Relaxed crystal structures

HgPdS2 (C2/m), relaxed in r2SCAN+rVV10:
{"group": "C2/m", "cell": {"a": 7.953, "b": 3.486, "c": 6.295, "beta": 106.7}, "sites": [["Pd", "2b", 0, 0.5, 0], ["Hg", "2c", 0, 0, 0.5], ["S", "4i", 0.1518, 0, 0.2238]]}

Hg3SeS2 (C2), relaxed in r2SCAN+rVV10:
{"group": "C2", "cell": {"a": 7.323, "b": 4.197, "c": 9.614, "beta": 89.53}, "sites": [["Hg", "2a", 0, 0.723, 0], ["Hg", "4c", 0.8548, 0.1444, 0.3276], ["S", "4c", 0.755, 0.7496, 0.164], ["Se", "2b", 0, 0.5125, 0.5]]}

Hg4SeS3 (Pm), relaxed in r2SCAN+rVV10:
{"group": "Pm", "cell": {"a": 7.281, "b": 6.416, "c": 4.293, "beta": 90.02}, "sites": [["Hg", "1a", 0.114, 0, 0.247], ["Hg", "1a", 0.6143, 0, 0.2589], ["S", "1a", 0.3598, 0, 0.6099], ["S", "1a", 0.8617, 0, 0.8953], ["Hg", "1b", 0.3937, 0.5, 0.748], ["Hg", "1b", 0.9057, 0.5, 0.7647], ["Se", "1b", 0.6544, 0.5, 0.3748], ["S", "1b", 0.1547, 0.5, 0.124]]}

HgNiS2 (C2/m), relaxed in r2SCAN+rVV10:
{"group": "C2/m", "cell": {"a": 7.986, "b": 3.283, "c": 6.132, "beta": 106.39}, "sites": [["Ni", "2b", 0, 0.5, 0], ["Hg", "2c", 0, 0, 0.5], ["S", "4i", 0.1457, 0, 0.207]]}

Hg2NiPdS4 (P-1), relaxed in r2SCAN+rVV10:
{"group": "P-1", "cell": {"a": 4.335, "b": 6.8, "c": 7.061, "alpha": 61.09, "beta": 92.42, "gamma": 67.17}, "sites": [["Ni", "1a", 0, 0, 0], ["Pd", "1c", 0, 0.5, 0], ["Hg", "1b", 0, 0, 0.5], ["Hg", "1g", 0, 0.5, 0.5], ["S", "2i", 0.2978, 0.0554, 0.2154], ["S", "2i", 0.2964, 0.5821, 0.2141]]}

Hg2NiPd3S6 (P-3m1), relaxed in r2SCAN+rVV10:
{"group": "P-3m1", "cell": {"a": 6.865, "c": 5.282}, "sites": [["Hg", "2d", "1/3", "2/3", 0.3809], ["Ni", "1a", 0, 0, 0], ["Pd", "3e", 0.5, 0, 0], ["S", "6i", 0.1659, 0.8341, 0.7667]]}

Hg2Ni3PdS6 (P-3m1), relaxed in r2SCAN+rVV10:
{"group": "P-3m1", "cell": {"a": 6.833, "c": 5.132}, "sites": [["Hg", "2d", "1/3", "2/3", 0.3608], ["Pd", "1a", 0, 0, 0], ["Ni", "3e", 0.5, 0, 0], ["S", "6i", 0.1788, 0.8212, 0.7808]]}
